Relaxed structures from a DFT study of the Ti-terminated rock-salt TiN(111) / CsCl-type RuAl(110) junction

They can include metastable forms and reference structures, such as a clean host or a free molecule. Learned potentials proposed many of the starting structures, and made any amorphous part.

The stack (30 Al, 40 N, 30 Ru and 50 Ti atoms), relaxed in r2SCAN under constraints:
150
Lattice="5.175 0 0 0 14.7884 0 0 0 34" pbc="T T F"
Ti 5.159 0 6.5
Ti 2.571 1.479 6.5
Ti 5.159 2.958 6.5
Ti 2.571 4.437 6.5
Ti 5.159 5.915 6.5
Ti 2.571 7.394 6.5
Ti 5.159 8.873 6.5
Ti 2.571 10.352 6.5
Ti 5.159 11.831 6.5
Ti 2.571 13.31 6.5
N 3.435 0 7.727
N 0.848 1.479 7.727
N 3.435 2.958 7.727
N 0.848 4.437 7.727
N 3.435 5.915 7.727
N 0.848 7.394 7.727
N 3.435 8.873 7.727
N 0.848 10.352 7.727
N 3.435 11.831 7.727
N 0.848 13.31 7.727
Ti 1.712 0 8.954
Ti 4.3 1.479 8.954
Ti 1.712 2.958 8.954
Ti 4.3 4.437 8.954
Ti 1.712 5.915 8.954
Ti 4.3 7.394 8.954
Ti 1.712 8.873 8.954
Ti 4.3 10.352 8.954
Ti 1.712 11.831 8.954
Ti 4.3 13.31 8.954
N 5.164 0 10.181
N 2.577 1.479 10.181
N 5.164 2.958 10.181
N 2.577 4.437 10.181
N 5.164 5.915 10.181
N 2.577 7.394 10.181
N 5.164 8.873 10.181
N 2.577 10.352 10.181
N 5.164 11.831 10.181
N 2.577 13.31 10.181
Ti 3.445 0.001 11.425
Ti 0.863 1.477 11.424
Ti 3.439 2.957 11.424
Ti 0.86 4.435 11.422
Ti 3.453 5.908 11.417
Ti 0.845 7.399 11.424
Ti 3.428 8.882 11.427
Ti 0.852 10.35 11.415
Ti 3.447 11.832 11.423
Ti 0.851 13.313 11.426
N 1.722 0.003 12.641
N 4.313 1.478 12.649
N 1.729 2.958 12.644
N 4.314 4.437 12.634
N 1.725 5.911 12.632
N 4.306 7.395 12.638
N 1.712 8.874 12.639
N 4.297 10.353 12.641
N 1.716 11.835 12.645
N 4.31 13.31 12.642
Ti 2.581 1.472 13.897
Ti 0.007 2.966 13.876
Ti 2.604 4.436 13.891
Ti 5.173 5.915 13.893
Ti 2.587 7.396 13.864
Ti 5.169 8.885 13.861
Ti 2.563 10.344 13.89
Ti 5.156 11.823 13.886
Ti 2.593 13.325 13.887
Ti 0.003 14.777 13.897
N 0.855 1.485 15.127
N 3.477 2.975 15.129
N 0.89 4.441 15.102
N 3.471 5.935 15.107
N 0.851 7.373 15.076
N 3.407 8.878 15.085
N 3.445 11.826 15.089
N 0.868 13.311 15.1
N 3.458 14.776 15.127
N 0.848 10.365 15.151
Ti 4.277 1.457 16.249
Ti 1.718 0.044 16.325
Ti 1.788 2.935 16.277
Ti 4.366 4.5 16.277
Ti 1.738 5.91 16.266
Ti 4.323 7.447 16.264
Ti 1.673 8.83 16.286
Ti 4.254 10.354 16.283
Ti 1.755 11.869 16.254
Ti 4.365 13.286 16.299
Ru 2.274 1.669 18.407
Ru 0.504 6.605 18.375
Ru 4.06 11.605 18.42
Ru 0.49 14.047 18.439
Ru 3.851 4.077 18.499
Ru 2.437 9.224 18.473
Al 4.997 9.083 18.638
Al 1.295 4.185 18.696
Al 3.096 6.646 18.674
Al 3.08 14.005 18.668
Al 4.889 1.718 18.81
Al 1.43 11.592 18.837
Al 1.39 0.49 20.688
Ru 3.979 0.451 20.727
Al 3.108 2.912 20.727
Ru 0.537 2.962 20.736
Ru 2.254 5.412 20.69
Al 4.836 5.42 20.667
Al 1.422 7.867 20.654
Ru 4.005 7.881 20.681
Ru 0.559 10.312 20.717
Al 3.163 10.372 20.723
Al 4.875 12.791 20.699
Ru 2.286 12.835 20.755
Ru 2.261 1.713 22.81
Al 4.848 1.71 22.823
Al 1.41 4.192 22.826
Ru 3.994 4.184 22.797
Ru 0.546 6.646 22.787
Al 3.136 6.645 22.802
Ru 2.279 9.1 22.796
Al 4.864 9.099 22.819
Al 1.415 11.563 22.824
Ru 4.007 11.573 22.811
Ru 0.552 14.036 22.806
Al 3.142 14.044 22.846
Al 1.413 0.482 24.899
Ru 4.001 0.482 24.899
Ru 0.551 2.947 24.899
Al 3.138 2.947 24.899
Ru 2.276 5.412 24.899
Al 4.864 5.412 24.899
Al 1.413 7.877 24.899
Ru 4.001 7.877 24.899
Ru 0.551 10.341 24.899
Al 3.138 10.341 24.899
Ru 2.276 12.806 24.899
Al 4.864 12.806 24.899
Ru 2.276 1.715 26.998
Al 4.864 1.715 26.998
Al 1.413 4.18 26.998
Ru 4.001 4.18 26.998
Ru 0.551 6.644 26.998
Al 3.138 6.644 26.998
Ru 2.276 9.109 26.998
Al 4.864 9.109 26.998
Al 1.413 11.574 26.998
Ru 4.001 11.574 26.998
Ru 0.551 14.038 26.998
Al 3.138 14.038 26.998

The stack (30 Al, 40 N, 30 Ru and 50 Ti atoms), relaxed in r2SCAN under constraints:
150
Lattice="5.175 0 0 0 14.7884 0 0 0 34" pbc="T T F"
Ti 5.159 0 6.5
Ti 2.571 1.479 6.5
Ti 5.159 2.958 6.5
Ti 2.571 4.437 6.5
Ti 5.159 5.915 6.5
Ti 2.571 7.394 6.5
Ti 5.159 8.873 6.5
Ti 2.571 10.352 6.5
Ti 5.159 11.831 6.5
Ti 2.571 13.31 6.5
N 3.435 0 7.727
N 0.848 1.479 7.727
N 3.435 2.958 7.727
N 0.848 4.437 7.727
N 3.435 5.915 7.727
N 0.848 7.394 7.727
N 3.435 8.873 7.727
N 0.848 10.352 7.727
N 3.435 11.831 7.727
N 0.848 13.31 7.727
Ti 1.712 0 8.954
Ti 4.3 1.479 8.954
Ti 1.712 2.958 8.954
Ti 4.3 4.437 8.954
Ti 1.712 5.915 8.954
Ti 4.3 7.394 8.954
Ti 1.712 8.873 8.954
Ti 4.3 10.352 8.954
Ti 1.712 11.831 8.954
Ti 4.3 13.31 8.954
N 5.164 0 10.181
N 2.577 1.479 10.181
N 5.164 2.958 10.181
N 2.577 4.437 10.181
N 5.164 5.915 10.181
N 2.577 7.394 10.181
N 5.164 8.873 10.181
N 2.577 10.352 10.181
N 5.164 11.831 10.181
N 2.577 13.31 10.181
Ti 3.429 0.004 11.427
Ti 0.842 1.484 11.423
Ti 3.442 2.953 11.421
Ti 0.851 4.435 11.432
Ti 3.435 5.917 11.432
Ti 0.857 7.392 11.42
Ti 3.442 8.878 11.423
Ti 0.851 10.351 11.423
Ti 3.448 11.831 11.422
Ti 0.862 13.315 11.423
N 1.711 0 12.643
N 4.3 1.482 12.646
N 1.709 2.96 12.645
N 4.306 4.442 12.644
N 1.716 5.918 12.642
N 4.304 7.395 12.644
N 1.721 8.875 12.647
N 4.311 10.352 12.643
N 1.721 11.831 12.635
N 4.306 13.309 12.638
Ti 5.168 0.006 13.871
Ti 2.568 1.479 13.859
Ti 5.154 2.955 13.899
Ti 2.578 4.441 13.876
Ti 0.012 5.924 13.893
Ti 2.569 7.39 13.892
Ti 5.174 8.871 13.885
Ti 2.595 10.357 13.892
Ti 0.003 11.832 13.887
Ti 2.578 13.309 13.898
N 0.815 1.499 15.109
N 3.436 2.953 15.127
N 0.862 4.427 15.101
N 3.446 5.921 15.107
N 0.855 7.384 15.13
N 3.442 8.886 15.113
N 0.89 10.365 15.124
N 3.464 11.835 15.097
N 0.864 13.326 15.115
N 3.418 14.77 15.092
Ti 1.698 0.049 16.281
Ti 4.247 1.43 16.304
Ti 1.71 2.984 16.272
Ti 4.284 4.452 16.28
Ti 1.74 5.891 16.321
Ti 4.27 7.439 16.276
Ti 1.702 8.832 16.265
Ti 4.385 10.353 16.274
Ti 1.744 11.889 16.288
Ti 4.291 13.294 16.267
Ru 3.2 4.235 18.412
Ru 4.539 9.152 18.438
Ru 2.884 14.008 18.384
Ru 4.857 1.932 18.534
Ru 2.874 6.764 18.478
Ru 0.981 11.564 18.482
Al 2.237 1.691 18.622
Al 0.707 4.232 18.565
Al 0.322 6.845 18.645
Al 3.609 11.608 18.672
Al 0.295 14.124 18.664
Al 1.979 9.22 18.837
Ru 4.591 5.405 20.553
Ru 1.204 0.539 20.666
Al 3.785 0.519 20.672
Ru 2.921 2.995 20.678
Al 2.008 5.496 20.723
Ru 1.139 7.916 20.738
Al 3.733 7.934 20.72
Al 0.253 10.378 20.732
Ru 2.861 10.419 20.742
Al 2.003 12.86 20.677
Ru 4.597 12.864 20.684
Al 0.308 2.937 20.857
Al 2.007 1.742 22.826
Ru 4.583 1.74 22.825
Ru 1.187 4.223 22.795
Al 3.772 4.237 22.808
Al 0.275 6.663 22.803
Ru 2.879 6.691 22.807
Al 2.006 9.16 22.83
Ru 4.594 9.151 22.814
Ru 1.147 11.629 22.806
Al 3.742 11.634 22.826
Al 0.304 14.088 22.798
Ru 2.887 14.082 22.792
Ru 1.153 0.528 24.901
Al 3.74 0.528 24.901
Al 0.29 2.993 24.901
Ru 2.878 2.993 24.901
Al 2.015 5.457 24.901
Ru 4.603 5.457 24.901
Ru 1.153 7.922 24.901
Al 3.74 7.922 24.901
Al 0.29 10.387 24.901
Ru 2.878 10.387 24.901
Al 2.015 12.851 24.901
Ru 4.603 12.851 24.901
Al 2.015 1.76 27
Ru 4.603 1.76 27
Ru 1.153 4.225 27
Al 3.74 4.225 27
Al 0.29 6.69 27
Ru 2.878 6.69 27
Al 2.015 9.154 27
Ru 4.603 9.154 27
Ru 1.153 11.619 27
Al 3.74 11.619 27
Al 0.29 14.084 27
Ru 2.878 14.084 27

The stack (30 Al, 40 N, 30 Ru and 50 Ti atoms), relaxed in r2SCAN under constraints:
150
Lattice="5.175 0 0 0 14.7884 0 0 0 34" pbc="T T F"
Ti 5.159 0 6.5
Ti 2.571 1.479 6.5
Ti 5.159 2.958 6.5
Ti 2.571 4.437 6.5
Ti 5.159 5.915 6.5
Ti 2.571 7.394 6.5
Ti 5.159 8.873 6.5
Ti 2.571 10.352 6.5
Ti 5.159 11.831 6.5
Ti 2.571 13.31 6.5
N 3.435 0 7.727
N 0.848 1.479 7.727
N 3.435 2.958 7.727
N 0.848 4.437 7.727
N 3.435 5.915 7.727
N 0.848 7.394 7.727
N 3.435 8.873 7.727
N 0.848 10.352 7.727
N 3.435 11.831 7.727
N 0.848 13.31 7.727
Ti 1.712 0 8.954
Ti 4.3 1.479 8.954
Ti 1.712 2.958 8.954
Ti 4.3 4.437 8.954
Ti 1.712 5.915 8.954
Ti 4.3 7.394 8.954
Ti 1.712 8.873 8.954
Ti 4.3 10.352 8.954
Ti 1.712 11.831 8.954
Ti 4.3 13.31 8.954
N 5.164 0 10.181
N 2.577 1.479 10.181
N 5.164 2.958 10.181
N 2.577 4.437 10.181
N 5.164 5.915 10.181
N 2.577 7.394 10.181
N 5.164 8.873 10.181
N 2.577 10.352 10.181
N 5.164 11.831 10.181
N 2.577 13.31 10.181
Ti 3.442 0.002 11.418
Ti 0.86 1.477 11.422
Ti 3.441 2.959 11.419
Ti 0.85 4.436 11.424
Ti 3.439 5.92 11.43
Ti 0.85 7.398 11.419
Ti 3.454 8.873 11.423
Ti 0.862 10.35 11.422
Ti 3.432 11.825 11.432
Ti 0.836 13.316 11.427
N 1.707 -0.001 12.644
N 4.299 1.481 12.644
N 1.719 2.96 12.639
N 4.306 4.441 12.641
N 1.726 5.918 12.642
N 4.318 7.396 12.646
N 1.726 8.873 12.639
N 4.308 10.349 12.642
N 1.717 11.83 12.647
N 4.3 13.309 12.644
Ti 2.565 1.476 13.885
Ti 5.166 2.962 13.882
Ti 2.59 4.423 13.889
Ti 0.016 5.91 13.88
Ti 2.597 7.402 13.889
Ti 0.007 8.88 13.888
Ti 2.588 10.346 13.908
Ti 0 11.829 13.875
Ti 2.579 13.32 13.867
Ti 5.145 14.782 13.898
N 0.851 1.48 15.092
N 3.452 2.969 15.11
N 0.862 4.419 15.098
N 3.449 5.928 15.077
N 0.885 7.413 15.128
N 3.474 8.873 15.122
N 0.887 10.358 15.131
N 3.431 11.809 15.08
N 0.814 13.318 15.094
N 3.431 0.015 15.154
Ti 1.659 0.016 16.272
Ti 4.332 1.522 16.261
Ti 1.75 2.96 16.279
Ti 4.287 4.499 16.3
Ti 1.713 5.904 16.273
Ti 4.327 7.385 16.271
Ti 1.758 8.889 16.314
Ti 4.329 10.351 16.274
Ti 1.728 11.884 16.273
Ti 4.254 13.263 16.303
Ru 1.461 1.289 18.429
Ru 2.768 6.353 18.382
Ru 3.026 11.165 18.392
Ru 3.065 3.758 18.453
Al 0.111 6.22 18.526
Ru 4.966 13.759 18.487
Al 0.455 3.585 18.62
Ru 1.101 8.629 18.555
Al 3.75 8.763 18.658
Al 0.431 11.21 18.673
Al 2.355 13.605 18.657
Al 3.985 1.307 18.84
Ru 1.353 5.099 20.529
Al 0.52 0.124 20.737
Ru 3.087 0.078 20.729
Al 2.219 2.566 20.703
Ru 4.813 2.591 20.74
Al 3.936 5.008 20.697
Ru 2.993 7.508 20.699
Al 2.155 9.99 20.684
Ru 4.736 9.971 20.684
Ru 1.342 12.43 20.684
Al 3.935 12.43 20.672
Al 0.433 7.558 20.836
Al 3.933 1.341 22.824
Ru 1.349 1.357 22.81
Al 0.496 3.848 22.797
Ru 3.066 3.813 22.797
Al 2.156 6.257 22.807
Ru 4.741 6.283 22.784
Ru 1.35 8.758 22.821
Al 3.928 8.763 22.827
Al 0.464 11.206 22.8
Ru 3.053 11.213 22.795
Al 2.199 13.664 22.82
Ru 4.792 13.664 22.804
Al 0.471 0.121 24.897
Ru 3.058 0.121 24.897
Al 2.196 2.586 24.897
Ru 4.783 2.586 24.897
Ru 1.333 5.051 24.897
Al 3.921 5.051 24.897
Al 0.471 7.515 24.897
Ru 3.058 7.515 24.897
Al 2.196 9.98 24.897
Ru 4.783 9.98 24.897
Ru 1.333 12.445 24.897
Al 3.921 12.445 24.897
Ru 1.333 1.354 26.995
Al 3.921 1.354 26.995
Al 0.471 3.818 26.995
Ru 3.058 3.818 26.995
Al 2.196 6.283 26.995
Ru 4.783 6.283 26.995
Ru 1.333 8.748 26.995
Al 3.921 8.748 26.995
Al 0.471 11.212 26.995
Ru 3.058 11.212 26.995
Al 2.196 13.677 26.995
Ru 4.783 13.677 26.995

The stack (30 Al, 40 N, 30 Ru and 50 Ti atoms, net moment 12.2 μB), relaxed in r2SCAN under constraints:
150
Lattice="5.175 0 0 0 14.7884 0 0 0 34" pbc="T T F"
Ti 5.159 0 6.5
Ti 2.571 1.479 6.5
Ti 5.159 2.958 6.5
Ti 2.571 4.437 6.5
Ti 5.159 5.915 6.5
Ti 2.571 7.394 6.5
Ti 5.159 8.873 6.5
Ti 2.571 10.352 6.5
Ti 5.159 11.831 6.5
Ti 2.571 13.31 6.5
N 3.435 0 7.727
N 0.848 1.479 7.727
N 3.435 2.958 7.727
N 0.848 4.437 7.727
N 3.435 5.915 7.727
N 0.848 7.394 7.727
N 3.435 8.873 7.727
N 0.848 10.352 7.727
N 3.435 11.831 7.727
N 0.848 13.31 7.727
Ti 1.712 0 8.954
Ti 4.3 1.479 8.954
Ti 1.712 2.958 8.954
Ti 4.3 4.437 8.954
Ti 1.712 5.915 8.954
Ti 4.3 7.394 8.954
Ti 1.712 8.873 8.954
Ti 4.3 10.352 8.954
Ti 1.712 11.831 8.954
Ti 4.3 13.31 8.954
N 5.164 0 10.181
N 2.577 1.479 10.181
N 5.164 2.958 10.181
N 2.577 4.437 10.181
N 5.164 5.915 10.181
N 2.577 7.394 10.181
N 5.164 8.873 10.181
N 2.577 10.352 10.181
N 5.164 11.831 10.181
N 2.577 13.31 10.181
Ti 3.444 0.002 11.424
Ti 0.86 1.477 11.423
Ti 3.437 2.956 11.422
Ti 0.859 4.435 11.421
Ti 3.451 5.907 11.417
Ti 0.843 7.398 11.422
Ti 3.428 8.881 11.425
Ti 0.851 10.35 11.414
Ti 3.445 11.831 11.422
Ti 0.85 13.313 11.425
N 1.72 0.002 12.644
N 1.726 2.956 12.648
N 4.311 4.435 12.637
N 1.723 5.91 12.637
N 4.303 7.394 12.642
N 1.709 8.873 12.642
N 4.294 10.352 12.644
N 1.714 11.833 12.648
N 4.307 13.309 12.645
N 4.31 1.477 12.652
Ti 2.579 1.47 13.9
Ti 0.004 2.964 13.881
Ti 2.6 4.435 13.894
Ti 5.17 5.914 13.895
Ti 2.584 7.393 13.868
Ti 5.165 8.884 13.866
Ti 2.559 10.343 13.893
Ti 5.153 11.821 13.889
Ti 2.589 13.323 13.89
Ti 0 14.776 13.899
N 0.851 1.482 15.128
N 3.473 2.973 15.131
N 0.886 4.438 15.105
N 3.466 5.933 15.109
N 0.846 7.372 15.078
N 3.403 8.876 15.086
N 3.441 11.823 15.09
N 0.864 13.309 15.101
N 3.453 14.774 15.129
N 0.843 10.363 15.152
Ti 1.712 0.041 16.329
Ti 4.271 1.453 16.253
Ti 1.782 2.932 16.281
Ti 4.36 4.497 16.282
Ti 1.732 5.908 16.269
Ti 4.317 7.443 16.268
Ti 1.669 8.827 16.289
Ti 4.248 10.351 16.286
Ti 1.748 11.865 16.257
Ti 4.36 13.282 16.301
Ru 2.264 1.658 18.412
Ru 0.494 6.595 18.38
Ru 4.051 11.593 18.425
Ru 0.481 14.034 18.445
Ru 3.842 4.064 18.505
Ru 2.428 9.21 18.479
Al 4.987 9.072 18.643
Al 1.285 4.174 18.701
Al 3.087 6.631 18.679
Al 3.07 13.994 18.672
Al 4.88 1.704 18.816
Al 1.421 11.577 18.842
Ru 3.967 0.436 20.733
Al 1.378 0.475 20.694
Ru 0.525 2.947 20.742
Al 3.096 2.897 20.734
Ru 2.242 5.398 20.697
Al 4.824 5.406 20.674
Al 1.409 7.852 20.661
Ru 3.993 7.867 20.687
Ru 0.547 10.298 20.723
Al 3.15 10.357 20.728
Al 4.863 12.777 20.705
Ru 2.273 12.82 20.76
Ru 2.245 1.697 22.817
Al 4.833 1.694 22.829
Al 1.394 4.176 22.832
Ru 3.978 4.168 22.805
Ru 0.531 6.629 22.794
Al 3.12 6.63 22.809
Ru 2.264 9.084 22.803
Al 4.848 9.083 22.826
Al 1.399 11.547 22.83
Ru 3.991 11.557 22.817
Ru 0.536 14.02 22.812
Al 3.126 14.028 22.853
Al 1.395 0.465 24.907
Ru 3.982 0.465 24.907
Ru 0.532 2.929 24.907
Al 3.12 2.929 24.907
Ru 2.257 5.394 24.907
Al 4.845 5.394 24.907
Al 1.395 7.859 24.907
Ru 3.982 7.859 24.907
Ru 0.532 10.324 24.907
Al 3.12 10.324 24.907
Ru 2.257 12.788 24.907
Al 4.845 12.788 24.907
Ru 2.257 1.697 27.006
Al 4.845 1.697 27.006
Al 1.395 4.162 27.006
Ru 3.982 4.162 27.006
Ru 0.532 6.627 27.006
Al 3.12 6.627 27.006
Ru 2.257 9.091 27.006
Al 4.845 9.091 27.006
Al 1.395 11.556 27.006
Ru 3.982 11.556 27.006
Ru 0.532 14.021 27.006
Al 3.12 14.021 27.006

One of the parted halves (40 N and 50 Ti atoms), relaxed in r2SCAN with the first 40 atoms held:
90
Lattice="5.175 0 0 0 14.7884 0 0 0 34" pbc="T T F"
Ti 5.159 0 6.5
Ti 2.571 1.479 6.5
Ti 5.159 2.958 6.5
Ti 2.571 4.437 6.5
Ti 5.159 5.915 6.5
Ti 2.571 7.394 6.5
Ti 5.159 8.873 6.5
Ti 2.571 10.352 6.5
Ti 5.159 11.831 6.5
Ti 2.571 13.31 6.5
N 3.435 0 7.727
N 0.848 1.479 7.727
N 3.435 2.958 7.727
N 0.848 4.437 7.727
N 3.435 5.915 7.727
N 0.848 7.394 7.727
N 3.435 8.873 7.727
N 0.848 10.352 7.727
N 3.435 11.831 7.727
N 0.848 13.31 7.727
Ti 1.712 0 8.954
Ti 4.3 1.479 8.954
Ti 1.712 2.958 8.954
Ti 4.3 4.437 8.954
Ti 1.712 5.915 8.954
Ti 4.3 7.394 8.954
Ti 1.712 8.873 8.954
Ti 4.3 10.352 8.954
Ti 1.712 11.831 8.954
Ti 4.3 13.31 8.954
N 5.164 0 10.181
N 2.577 1.479 10.181
N 5.164 2.958 10.181
N 2.577 4.437 10.181
N 5.164 5.915 10.181
N 2.577 7.394 10.181
N 5.164 8.873 10.181
N 2.577 10.352 10.181
N 5.164 11.831 10.181
N 2.577 13.31 10.181
Ti 3.441 0 11.416
Ti 0.854 1.478 11.416
Ti 3.441 2.958 11.416
Ti 0.853 4.436 11.416
Ti 3.441 5.915 11.416
Ti 0.853 7.394 11.416
Ti 3.441 8.873 11.416
Ti 0.854 10.352 11.416
Ti 3.441 11.831 11.416
Ti 0.853 13.309 11.416
N 1.718 0 12.637
N 4.306 1.479 12.636
N 1.718 2.957 12.637
N 4.306 4.436 12.637
N 1.718 5.915 12.636
N 4.306 7.394 12.637
N 1.718 8.873 12.637
N 4.306 10.352 12.636
N 1.718 11.83 12.637
N 4.306 13.309 12.637
Ti 5.17 0 13.891
Ti 2.582 1.479 13.891
Ti 5.17 2.957 13.891
Ti 2.582 4.436 13.891
Ti 5.17 5.915 13.89
Ti 2.582 7.394 13.89
Ti 5.17 8.873 13.89
Ti 2.582 10.352 13.891
Ti 5.17 11.83 13.891
Ti 2.582 13.309 13.89
N 3.447 -0.001 15.126
N 0.859 1.478 15.125
N 3.447 2.957 15.126
N 0.859 4.436 15.125
N 3.447 5.915 15.125
N 0.859 7.393 15.125
N 3.447 8.873 15.125
N 0.859 10.351 15.125
N 3.447 11.83 15.126
N 0.859 13.309 15.126
Ti 1.724 -0.001 16.233
Ti 4.312 1.478 16.233
Ti 1.725 2.956 16.233
Ti 4.313 4.436 16.232
Ti 1.724 5.915 16.233
Ti 4.312 7.393 16.232
Ti 1.725 8.872 16.233
Ti 4.313 10.35 16.233
Ti 1.725 11.829 16.233
Ti 4.312 13.309 16.233

One of the parted halves (40 N and 50 Ti atoms, net moment 19.1 μB), relaxed in r2SCAN with the first 40 atoms held:
90
Lattice="5.175 0 0 0 14.7884 0 0 0 34" pbc="T T F"
Ti 5.159 0 6.5
Ti 2.571 1.479 6.5
Ti 5.159 2.958 6.5
Ti 2.571 4.437 6.5
Ti 5.159 5.915 6.5
Ti 2.571 7.394 6.5
Ti 5.159 8.873 6.5
Ti 2.571 10.352 6.5
Ti 5.159 11.831 6.5
Ti 2.571 13.31 6.5
N 3.435 0 7.727
N 0.848 1.479 7.727
N 3.435 2.958 7.727
N 0.848 4.437 7.727
N 3.435 5.915 7.727
N 0.848 7.394 7.727
N 3.435 8.873 7.727
N 0.848 10.352 7.727
N 3.435 11.831 7.727
N 0.848 13.31 7.727
Ti 1.712 0 8.954
Ti 4.3 1.479 8.954
Ti 1.712 2.958 8.954
Ti 4.3 4.437 8.954
Ti 1.712 5.915 8.954
Ti 4.3 7.394 8.954
Ti 1.712 8.873 8.954
Ti 4.3 10.352 8.954
Ti 1.712 11.831 8.954
Ti 4.3 13.31 8.954
N 5.164 0 10.181
N 2.577 1.479 10.181
N 5.164 2.958 10.181
N 2.577 4.437 10.181
N 5.164 5.915 10.181
N 2.577 7.394 10.181
N 5.164 8.873 10.181
N 2.577 10.352 10.181
N 5.164 11.831 10.181
N 2.577 13.31 10.181
Ti 3.442 0 11.413
Ti 0.854 1.478 11.413
Ti 3.44 2.957 11.412
Ti 0.854 4.437 11.412
Ti 3.44 5.916 11.412
Ti 0.853 7.394 11.412
Ti 3.44 8.872 11.412
Ti 0.854 10.353 11.412
Ti 3.442 11.831 11.412
Ti 0.852 13.309 11.413
N 1.718 0 12.644
N 4.305 1.479 12.645
N 1.718 2.958 12.644
N 4.305 4.436 12.644
N 1.718 5.915 12.645
N 4.305 7.394 12.645
N 1.718 8.873 12.645
N 4.305 10.352 12.644
N 1.718 11.831 12.644
N 4.306 13.309 12.645
Ti 5.169 0 13.892
Ti 2.582 1.479 13.892
Ti 5.169 2.957 13.891
Ti 2.581 4.437 13.891
Ti 5.169 5.915 13.891
Ti 2.582 7.394 13.891
Ti 5.169 8.874 13.891
Ti 2.581 10.352 13.892
Ti 5.169 11.831 13.892
Ti 2.582 13.309 13.89
N 3.446 0 15.122
N 0.859 1.479 15.122
N 3.447 2.958 15.122
N 0.859 4.436 15.122
N 3.446 5.915 15.122
N 0.859 7.394 15.121
N 3.447 8.873 15.122
N 0.858 10.352 15.121
N 3.446 11.831 15.122
N 0.859 13.309 15.122
Ti 4.312 4.438 16.25
Ti 1.724 0 16.251
Ti 4.311 1.479 16.251
Ti 1.724 2.957 16.251
Ti 1.723 5.915 16.252
Ti 4.31 7.393 16.251
Ti 1.723 8.872 16.25
Ti 4.311 10.352 16.251
Ti 1.725 11.83 16.251
Ti 4.313 13.31 16.251

One of the parted halves (30 Al and 30 Ru atoms), relaxed in r2SCAN with the first 24 atoms held:
60
Lattice="5.175 0 0 0 14.7884 0 0 0 34" pbc="T T F"
Al 1.395 0.465 24.907
Ru 3.982 0.465 24.907
Ru 0.532 2.929 24.907
Al 3.12 2.929 24.907
Ru 2.257 5.394 24.907
Al 4.845 5.394 24.907
Al 1.395 7.859 24.907
Ru 3.982 7.859 24.907
Ru 0.532 10.324 24.907
Al 3.12 10.324 24.907
Ru 2.257 12.788 24.907
Al 4.845 12.788 24.907
Ru 2.257 1.697 27.006
Al 4.845 1.697 27.006
Al 1.395 4.162 27.006
Ru 3.982 4.162 27.006
Ru 0.532 6.627 27.006
Al 3.12 6.627 27.006
Ru 2.257 9.091 27.006
Al 4.845 9.091 27.006
Al 1.395 11.556 27.006
Ru 3.982 11.556 27.006
Ru 0.532 14.021 27.006
Al 3.12 14.021 27.006
Ru 2.257 1.698 18.641
Ru 3.981 4.162 18.641
Ru 0.532 6.629 18.64
Ru 2.255 9.091 18.641
Ru 3.981 11.558 18.64
Ru 0.532 14.021 18.641
Al 4.844 1.698 18.67
Al 1.393 4.164 18.67
Al 3.12 6.627 18.67
Al 4.842 9.093 18.67
Al 1.394 11.556 18.67
Al 3.119 14.022 18.67
Al 1.394 0.466 20.718
Ru 3.982 0.466 20.745
Ru 0.532 2.93 20.745
Al 3.119 2.93 20.717
Ru 2.257 5.395 20.745
Al 4.844 5.395 20.717
Al 1.393 7.859 20.717
Ru 3.981 7.86 20.745
Ru 0.531 10.324 20.745
Al 3.118 10.325 20.717
Ru 2.256 12.789 20.745
Al 4.843 12.789 20.717
Ru 2.257 1.698 22.816
Al 4.845 1.697 22.827
Al 1.395 4.162 22.827
Ru 3.982 4.162 22.816
Ru 0.532 6.627 22.816
Al 3.12 6.627 22.827
Ru 2.257 9.092 22.816
Al 4.845 9.092 22.827
Al 1.394 11.556 22.827
Ru 3.982 11.556 22.816
Ru 0.532 14.021 22.816
Al 3.12 14.021 22.826
